Relaxed structures: F-43m CdSe(110) on C2/m SrBi2O4(100)

3 cells of CdSe(110) on 3 of SrBi2O4(100), with [1-1-2] along [011]; the film is strained by +0.4% and −1.2% in the plane and +0.3% along its normal. The learned potential PET-MAD placed the film on the substrate, for up to three pairs of terminations. DFT then relaxed up to 6 Å on each side of the interface, with the rest of the substrate held and the rest of the film rigid, and the same atoms of each slab alone.

The interface (24 Bi, 33 Cd, 48 O, 33 Se and 12 Sr atoms), relaxed in r2SCAN+rVV10:
150
Lattice="4.3374 6.0357 0 -8.6748 6.0357 0 0 0 56" pbc="T T F"
Bi -2.168 3.102 7.526
Bi 2.169 3.102 7.526
Bi -2.168 9.137 7.526
O -4.334 3.734 7.824
O 0.003 3.734 7.824
O -4.334 9.77 7.824
O -6.504 5.21 7.871
O -2.167 5.21 7.871
O 2.171 5.21 7.871
Bi -4.338 5.894 7.952
Bi -0.001 5.894 7.952
Bi -4.338 11.93 7.952
O -2.166 2.382 9.421
O -6.504 8.418 9.421
O -2.166 8.418 9.421
O -4.337 5.843 9.965
O 0.001 5.843 9.965
O -4.337 11.879 9.965
Sr -4.336 3.428 10.585
Sr 0.001 3.428 10.585
Sr -4.336 9.464 10.585
Sr -6.505 6.593 11.107
Sr -2.167 6.593 11.107
Sr 2.17 6.593 11.107
O -2.169 4.189 11.735
O 2.169 4.189 11.735
O -2.169 10.224 11.735
O 0 1.597 12.275
O -4.337 7.633 12.275
O 0 7.633 12.275
Bi -2.169 4.112 13.75
Bi 2.169 4.112 13.75
Bi -2.169 10.148 13.75
O -4.337 4.797 13.896
O 0 4.797 13.896
O -6.506 6.28 13.902
O -2.169 6.28 13.902
O 2.169 6.28 13.902
O -4.337 10.832 13.896
Bi 0 0.891 14.189
Bi -4.337 6.927 14.189
Bi 0 6.927 14.189
Bi -4.337 3.786 17.077
Bi 0 3.786 17.077
Bi -4.337 9.822 17.077
O -2.169 4.433 17.364
O 2.169 4.433 17.364
O -4.337 5.916 17.37
O 0 5.916 17.37
O -2.169 10.468 17.364
O -4.337 11.951 17.37
Bi -6.506 6.6 17.517
Bi -2.169 6.6 17.517
Bi 2.169 6.6 17.517
O -4.337 3.08 18.992
O 0 3.08 18.992
O -4.337 9.115 18.992
O -6.495 6.509 19.527
O -2.171 6.54 19.525
O 2.157 6.528 19.528
Sr -2.186 4.094 20.094
Sr 2.146 4.142 20.179
Sr -2.136 10.146 20.164
Sr 0.009 1.235 20.659
Sr -4.324 7.295 20.687
Sr -0.025 7.266 20.697
O -4.244 4.879 21.322
O -4.303 10.876 21.257
O -0.169 4.863 21.362
O -2.196 2.311 21.807
O -6.519 8.352 21.831
O -2.127 8.305 21.923
O 2.145 5.488 23.096
Bi -4.395 4.834 23.332
O -6.497 5.496 23.283
O -4.27 6.988 23.332
Bi -4.349 10.838 23.259
O 0.005 0.914 23.413
Bi 0.043 4.805 23.364
O -0.062 6.948 23.417
Bi -2.181 1.528 23.663
Bi -6.502 7.597 23.72
Bi -2.162 7.668 23.867
O -2.175 5.483 24.248
Cd -2.659 5.194 26.433
Se 2.228 4.709 26.494
Se -3.576 2.716 26.597
Se -4.905 6.653 26.588
Cd -4.565 9.119 27.188
Cd 2.662 7.151 27.259
Cd 0.871 4.285 28.724
Se -1.301 5.757 28.674
Cd -6.213 6.219 28.777
Cd -0.536 8.299 28.799
Se 0.257 1.709 28.862
Se -2.731 9.77 28.887
Se 2.304 4.74 30.931
Cd -2.646 5.262 30.907
Cd -1.253 1.228 30.995
Se -3.426 2.73 30.97
Se -4.854 6.731 30.988
Cd -4.198 9.281 31.031
Se 0.186 1.718 33.132
Cd 0.924 4.255 33.132
Se -1.26 5.742 33.132
Cd -6.305 6.267 33.132
Cd -0.522 8.279 33.132
Se -2.705 9.766 33.132
Cd -1.245 1.237 35.299
Se -3.428 2.724 35.299
Se 2.355 4.736 35.299
Cd -2.691 5.261 35.299
Se -4.874 6.748 35.299
Cd -4.136 9.285 35.299
Se 0.186 1.718 37.466
Cd 0.924 4.255 37.466
Se -1.26 5.742 37.466
Cd -6.305 6.267 37.466
Cd -0.522 8.279 37.466
Se -2.705 9.766 37.466
Cd -1.245 1.237 39.633
Se -3.428 2.724 39.633
Se 2.355 4.736 39.633
Cd -2.691 5.261 39.633
Se -4.874 6.748 39.633
Cd -4.136 9.285 39.633
Se 0.186 1.718 41.8
Cd 0.924 4.255 41.8
Se -1.26 5.742 41.8
Cd -6.305 6.267 41.8
Cd -0.522 8.279 41.8
Se -2.705 9.766 41.8
Cd -1.291 1.221 43.91
Cd -2.737 5.245 43.91
Cd -4.183 9.268 43.91
Se -3.474 2.708 44.005
Se 2.309 4.72 44.005
Se -4.92 6.732 44.005
Se 0.171 1.709 46.069
Se -1.275 5.733 46.069
Se -2.721 9.757 46.069
Cd 0.908 4.242 46.25
Cd -6.321 6.254 46.25
Cd -0.537 8.266 46.25
Cd -3.15 5.108 47.738
Cd 2.634 7.12 47.738
Cd -4.595 9.132 47.738
Se -3.587 2.678 48.481
Se 2.197 4.69 48.481
Se -5.032 6.702 48.481

The strained slab of F-43m CdSe(110) alone (33 Cd and 33 Se atoms), relaxed in r2SCAN+rVV10:
66
Lattice="4.3374 6.0357 0 -8.6748 6.0357 0 0 0 35.84" pbc="T T F"
Se -3.586 2.681 6.904
Se 2.199 4.691 6.903
Se -5.032 6.704 6.902
Cd -3.147 5.112 7.646
Cd 2.634 7.123 7.646
Cd -4.594 9.135 7.646
Cd 0.909 4.251 9.136
Cd -6.321 6.263 9.136
Cd -0.538 8.275 9.136
Se 0.169 1.717 9.318
Se -1.276 5.741 9.319
Se -2.723 9.765 9.318
Se -3.477 2.712 11.383
Se 2.307 4.723 11.382
Se -4.922 6.735 11.383
Cd -1.292 1.222 11.475
Cd -2.738 5.246 11.476
Cd -4.184 9.269 11.476
Se 0.183 1.716 13.588
Cd 0.921 4.253 13.588
Se -1.263 5.74 13.588
Cd -6.308 6.265 13.588
Cd -0.525 8.277 13.588
Se -2.708 9.764 13.588
Cd -1.248 1.235 15.755
Se -3.431 2.723 15.755
Se 2.352 4.734 15.755
Cd -2.694 5.259 15.755
Se -4.877 6.746 15.755
Cd -4.139 9.283 15.755
Se 0.183 1.716 17.922
Cd 0.921 4.253 17.922
Se -1.263 5.74 17.922
Cd -6.308 6.265 17.922
Cd -0.525 8.277 17.922
Se -2.708 9.764 17.922
Cd -1.248 1.235 20.089
Se -3.431 2.723 20.089
Se 2.352 4.734 20.089
Cd -2.694 5.259 20.089
Se -4.877 6.746 20.089
Cd -4.139 9.283 20.089
Se 0.183 1.716 22.256
Cd 0.921 4.253 22.256
Se -1.263 5.74 22.256
Cd -6.308 6.265 22.256
Cd -0.525 8.277 22.256
Se -2.708 9.764 22.256
Cd -1.294 1.219 24.367
Cd -2.74 5.243 24.367
Cd -4.186 9.267 24.367
Se -3.478 2.706 24.461
Se 2.306 4.718 24.461
Se -4.923 6.73 24.461
Se 0.168 1.707 26.525
Se -1.278 5.731 26.525
Se -2.724 9.755 26.525
Cd 0.905 4.24 26.706
Cd -6.324 6.252 26.706
Cd -0.54 8.264 26.706
Cd -3.153 5.106 28.194
Cd 2.631 7.118 28.194
Cd -4.598 9.13 28.194
Se -3.59 2.676 28.938
Se 2.193 4.688 28.938
Se -5.035 6.7 28.938
